Relaxed structures from a DFT study of RhH(PF3) adsorbed on Al/Rh-terminated RhAl(110)

They can include metastable forms and reference structures, such as a clean host or a free molecule. Learned potentials proposed many of the starting structures, and made any amorphous part.

A slab (Al32F3HPRh33), relaxed in rev-vdW-DF2 with the first 32 atoms held:
70
Lattice="10.3569 0 0 -3.4523 9.7646 0 0 0 25" pbc="T T F"
Rh 0.863 1.221 6
Al 3.452 1.221 6
Rh 6.042 1.221 6
Al 8.631 1.221 6
Al 0 3.662 6
Rh 2.589 3.662 6
Al 5.178 3.662 6
Rh 7.768 3.662 6
Rh -0.863 6.103 6
Al 1.726 6.103 6
Rh 4.315 6.103 6
Al 6.905 6.103 6
Al -1.726 8.544 6
Rh 0.863 8.544 6
Al 3.452 8.544 6
Rh 6.042 8.544 6
Al 0 0 8.114
Rh 2.589 0 8.114
Al 5.178 0 8.114
Rh 7.768 0 8.114
Rh -0.863 2.441 8.114
Al 1.726 2.441 8.114
Rh 4.315 2.441 8.114
Al 6.905 2.441 8.114
Al -1.726 4.882 8.114
Rh 0.863 4.882 8.114
Al 3.452 4.882 8.114
Rh 6.042 4.882 8.114
Rh -2.589 7.324 8.114
Al 0 7.324 8.114
Rh 2.589 7.324 8.114
Al 5.179 7.324 8.114
Rh 0.861 1.222 10.186
Al 3.454 1.233 10.237
Rh 6.045 1.218 10.177
Al 8.629 1.216 10.241
Rh 2.568 3.677 10.193
Al 5.167 3.656 10.237
Rh 7.765 3.663 10.191
Rh -0.859 6.1 10.197
Rh 4.314 6.104 10.185
Rh 0.861 8.546 10.191
Al 3.456 8.547 10.241
Rh 6.055 8.535 10.198
Al -0.004 3.66 10.26
Al 1.726 6.107 10.26
Al 6.907 6.105 10.258
Al -1.728 8.541 10.258
Rh 2.59 0.046 12.238
Rh 7.768 0 12.248
Rh 4.317 2.44 12.244
Rh 9.484 2.414 12.249
Rh 5.999 4.866 12.238
Rh 2.612 7.342 12.249
Rh 0.911 4.848 12.324
Rh 7.729 7.351 12.29
Al 5.195 0.028 12.434
Al 10.347 0.004 12.425
Al 6.884 2.417 12.434
Al 8.568 4.83 12.383
Al 5.171 7.331 12.426
Al 0.028 7.4 12.383
Al 1.741 2.457 12.456
Al 3.443 4.864 12.456
H 0.696 5.001 14.014
Rh -0.789 6.051 14.174
F 6.543 6.731 15.412
P -2.273 7.105 15.354
F -2.429 8.683 15.409
F -1.992 6.907 16.907

A slab (Al32F3HPRh33), relaxed in rev-vdW-DF2 with the first 32 atoms held:
70
Lattice="10.3569 0 0 -3.4523 9.7646 0 0 0 25" pbc="T T F"
Rh 0.863 1.221 6
Al 3.452 1.221 6
Rh 6.042 1.221 6
Al 8.631 1.221 6
Al 0 3.662 6
Rh 2.589 3.662 6
Al 5.178 3.662 6
Rh 7.768 3.662 6
Rh -0.863 6.103 6
Al 1.726 6.103 6
Rh 4.315 6.103 6
Al 6.905 6.103 6
Al -1.726 8.544 6
Rh 0.863 8.544 6
Al 3.452 8.544 6
Rh 6.042 8.544 6
Al 0 0 8.114
Rh 2.589 0 8.114
Al 5.178 0 8.114
Rh 7.768 0 8.114
Rh -0.863 2.441 8.114
Al 1.726 2.441 8.114
Rh 4.315 2.441 8.114
Al 6.905 2.441 8.114
Al -1.726 4.882 8.114
Rh 0.863 4.882 8.114
Al 3.452 4.882 8.114
Rh 6.042 4.882 8.114
Rh -2.589 7.324 8.114
Al 0 7.324 8.114
Rh 2.589 7.324 8.114
Al 5.179 7.324 8.114
Rh 0.867 1.218 10.197
Rh 6.04 1.222 10.185
Rh 2.587 3.664 10.191
Al 5.182 3.665 10.241
Rh 7.781 3.652 10.198
Rh -0.865 6.104 10.185
Al 1.728 6.115 10.237
Rh 4.318 6.101 10.177
Al 6.902 6.099 10.241
Al 3.441 8.539 10.237
Rh 6.039 8.546 10.191
Rh 0.842 8.559 10.193
Al 3.452 1.225 10.26
Al 8.633 1.223 10.258
Al -0.002 3.659 10.258
Al -1.73 8.543 10.26
Rh 4.338 2.46 12.249
Rh 0.864 4.928 12.238
Rh 6.042 4.882 12.248
Rh 2.591 7.322 12.244
Rh 7.758 7.296 12.249
Rh 4.273 9.748 12.239
Rh 9.455 2.469 12.291
Rh -0.815 9.73 12.323
Al 6.898 2.449 12.425
Al 1.755 2.517 12.382
Al 3.468 4.91 12.434
Al 8.621 4.886 12.425
Al 5.158 7.299 12.434
Al 6.842 9.712 12.382
Al 0.015 7.339 12.456
Al 1.716 9.746 12.456
H 2.422 0.118 14.014
Rh 0.937 1.168 14.173
F 8.267 1.841 15.409
P -0.55 2.219 15.351
F -0.71 3.797 15.41
F -0.267 2.018 16.903

A slab (Al32F3HPRh33), relaxed in rev-vdW-DF2 with the first 32 atoms held:
70
Lattice="10.3569 0 0 -3.4523 9.7646 0 0 0 25" pbc="T T F"
Rh 0.863 1.221 6
Al 3.452 1.221 6
Rh 6.042 1.221 6
Al 8.631 1.221 6
Al 0 3.662 6
Rh 2.589 3.662 6
Al 5.178 3.662 6
Rh 7.768 3.662 6
Rh -0.863 6.103 6
Al 1.726 6.103 6
Rh 4.315 6.103 6
Al 6.905 6.103 6
Al -1.726 8.544 6
Rh 0.863 8.544 6
Al 3.452 8.544 6
Rh 6.042 8.544 6
Al 0 0 8.114
Rh 2.589 0 8.114
Al 5.178 0 8.114
Rh 7.768 0 8.114
Rh -0.863 2.441 8.114
Al 1.726 2.441 8.114
Rh 4.315 2.441 8.114
Al 6.905 2.441 8.114
Al -1.726 4.882 8.114
Rh 0.863 4.882 8.114
Al 3.452 4.882 8.114
Rh 6.042 4.882 8.114
Rh -2.589 7.324 8.114
Al 0 7.324 8.114
Rh 2.589 7.324 8.114
Al 5.179 7.324 8.114
Rh 0.87 1.213 10.188
Rh 6.08 1.192 10.216
Rh 2.586 3.656 10.196
Al 5.181 3.664 10.237
Rh 7.772 3.664 10.183
Rh -0.859 6.102 10.181
Al 1.726 6.105 10.241
Rh 4.315 6.102 10.179
Al 6.905 6.1 10.235
Rh 0.848 8.554 10.194
Rh 6.002 8.568 10.217
Al 3.454 1.224 10.254
Al 8.643 1.242 10.256
Al 0.004 3.661 10.25
Al -1.725 8.54 10.252
Al 3.438 8.531 10.25
Rh 4.346 2.46 12.231
Rh 0.864 4.909 12.25
Rh 6.04 4.892 12.248
Rh 2.594 7.317 12.248
Rh 7.766 7.286 12.231
Rh 9.473 2.479 12.257
Rh -0.792 9.737 12.305
Al 6.904 9.691 12.339
Al 6.901 2.499 12.401
Al -1.727 4.883 12.447
Al 3.462 4.89 12.447
Al 0.003 7.32 12.446
Al 5.173 7.284 12.402
Al 1.707 9.752 12.405
Rh 7.745 0.025 12.456
Al 1.751 2.504 12.451
H 2.424 0.405 14.014
Rh 0.879 1.082 14.155
P 7.91 0.133 14.615
F 9.038 1.076 15.323
F 6.712 0.667 15.503
F 4.778 8.613 15.486
